Relaxed structures: GaP/GaAs on GaAs0.5P0.5(001)

Each layer is strained to the substrate's lattice, and an alloy is one quasirandom cell.

Bulk GaP, strained in its (001) plane (GaP), relaxed in r2SCAN+rVV10:
{"group": "I-4m2", "cell": {"a": 3.919, "c": 5.335}, "sites": [["Ga", "2a", 0, 0, 0], ["P", "2d", 0, 0.5, 0.75]]}

A superlattice of the two layers (6 As, 12 Ga and 6 P atoms), relaxed in r2SCAN:
24
Lattice="3.9195 0 0 0 3.9195 0 0 0 33.2371" pbc="T T T"
Ga 0 0 0.686
P 1.96 0 2.02
Ga 1.96 1.96 3.356
P 0 1.96 4.69
Ga 0 0 6.025
P 1.96 0 7.36
Ga 1.96 1.96 8.695
P 0 1.96 10.029
Ga 0 0 11.364
P 1.96 0 12.699
Ga 1.96 1.96 14.033
P 0 1.96 15.37
Ga 0 0 16.704
As 1.96 0 18.14
Ga 1.96 1.96 19.573
As 0 1.96 21.009
Ga 0 0 22.445
As 1.96 0 23.881
Ga 1.96 1.96 25.316
As 0 1.96 26.751
Ga 0 0 28.186
As 1.96 0 29.621
Ga 1.96 1.96 31.055
As 0 1.96 32.488
